Relaxed surfaces of YSb3S6 (P21/m)

Miller indices refer to the conventional cell with roughly a = 11.5 Å, b = 3.9 Å, c = 11.9 Å, beta = 102.2°. A slab's termination, or an adsorbate's site, needn't be the most stable one. Unless it was free, the lattice is the bulk crystal's, which may come from another functional.

A (001) slab with CO added as an adsorbate (1 C, 1 O, 24 S, 12 Sb and 4 Y atoms), relaxed in r2SCAN+rVV10 with the first 20 atoms held:
42
Lattice="7.6243 0 0 0 11.2066 0 0 0 27.9332" pbc="T T F"
S 0.953 7.834 6.334
S 4.765 7.834 6.334
S 2.859 10.595 7.696
S 6.671 10.595 7.696
Sb 2.859 8.097 7.914
Sb 6.671 8.097 7.914
Sb 0.953 0.193 9.367
Sb 4.765 0.193 9.367
S 0.953 3.481 10.234
S 4.765 3.481 10.234
S 0.953 9.198 10.394
S 4.765 9.198 10.394
Sb 2.859 5.056 10.801
Sb 6.671 5.056 10.801
S 2.859 0.673 11.453
S 6.671 0.673 11.453
S 0.953 7.042 12.371
S 4.765 7.042 12.371
Y 2.859 9.196 12.472
Y 6.671 9.196 12.472
Y 0.953 2.012 12.961
Y 4.765 2.012 12.961
S 2.859 4.164 13.061
S 6.671 4.165 13.062
S 0.952 10.535 13.982
S 4.766 10.535 13.982
Sb 0.955 6.154 14.633
Sb 4.764 6.154 14.634
S 2.86 2.013 15.045
S 6.672 2.01 15.044
S 2.859 7.737 15.193
S 6.671 7.728 15.198
Sb 2.862 11.011 16.063
Sb 6.674 11.014 16.068
Sb 0.954 3.106 17.531
Sb 4.764 3.107 17.529
S 0.952 0.611 17.742
S 4.767 0.614 17.741
S 2.86 3.35 19.119
S 6.671 3.359 19.114
C 2.893 9.276 19.178
O 2.919 9.404 20.296

A (001) slab (24 S, 12 Sb and 4 Y atoms), relaxed in HSE06+D4 with the first 20 atoms held:
40
Lattice="7.6243 0 0 0 11.2066 0 0 0 27.9332" pbc="T T F"
S 0.953 7.834 6.334
S 4.765 7.834 6.334
S 2.859 10.595 7.696
S 6.671 10.595 7.696
Sb 2.859 8.097 7.914
Sb 6.671 8.097 7.914
Sb 0.953 0.193 9.367
Sb 4.765 0.193 9.367
S 0.953 3.481 10.234
S 4.765 3.481 10.234
S 0.953 9.198 10.394
S 4.765 9.198 10.394
Sb 2.859 5.056 10.801
Sb 6.671 5.056 10.801
S 2.859 0.673 11.453
S 6.671 0.673 11.453
S 0.953 7.042 12.371
S 4.765 7.042 12.371
Y 2.859 9.196 12.472
Y 6.671 9.196 12.472
Y 0.953 2.018 12.917
Y 4.765 2.018 12.917
S 2.859 4.166 13.05
S 6.671 4.166 13.05
S 0.953 10.548 13.927
S 4.765 10.548 13.927
Sb 0.953 6.157 14.611
Sb 4.765 6.157 14.611
S 2.859 1.981 14.978
S 6.671 1.981 14.978
S 2.859 7.723 15.156
S 6.671 7.723 15.156
Sb 2.859 10.991 15.984
Sb 6.671 10.991 15.984
Sb 0.953 3.059 17.387
Sb 4.765 3.059 17.387
S 0.953 0.583 17.622
S 4.765 0.583 17.622
S 2.859 3.317 18.952
S 6.671 3.317 18.952

A (001) slab with CO added as an adsorbate (1 C, 1 O, 24 S, 12 Sb and 4 Y atoms), relaxed in HSE06+D4 with the first 20 atoms held:
42
Lattice="7.6243 0 0 0 11.2066 0 0 0 27.9332" pbc="T T F"
S 0.953 7.834 6.334
S 4.765 7.834 6.334
S 2.859 10.595 7.696
S 6.671 10.595 7.696
Sb 2.859 8.097 7.914
Sb 6.671 8.097 7.914
Sb 0.953 0.193 9.367
Sb 4.765 0.193 9.367
S 0.953 3.481 10.234
S 4.765 3.481 10.234
S 0.953 9.198 10.394
S 4.765 9.198 10.394
Sb 2.859 5.056 10.801
Sb 6.671 5.056 10.801
S 2.859 0.673 11.453
S 6.671 0.673 11.453
S 0.953 7.042 12.371
S 4.765 7.042 12.371
Y 2.859 9.196 12.472
Y 6.671 9.196 12.472
Y 0.954 2.011 12.916
Y 4.765 2.011 12.916
S 2.859 4.168 13.048
S 6.671 4.168 13.049
S 0.949 10.534 13.932
S 4.77 10.534 13.932
Sb 0.954 6.156 14.608
Sb 4.764 6.157 14.608
S 2.859 1.975 14.968
S 6.672 1.975 14.965
S 2.859 7.722 15.16
S 6.671 7.721 15.16
Sb 2.86 10.999 16.017
Sb 6.673 10.993 15.988
Sb 0.954 3.11 17.308
Sb 4.765 3.111 17.307
S 0.951 0.642 17.618
S 4.768 0.643 17.617
S 2.86 3.419 18.864
S 6.672 3.415 18.864
C 2.879 9.26 18.991
O 2.874 9.09 20.099
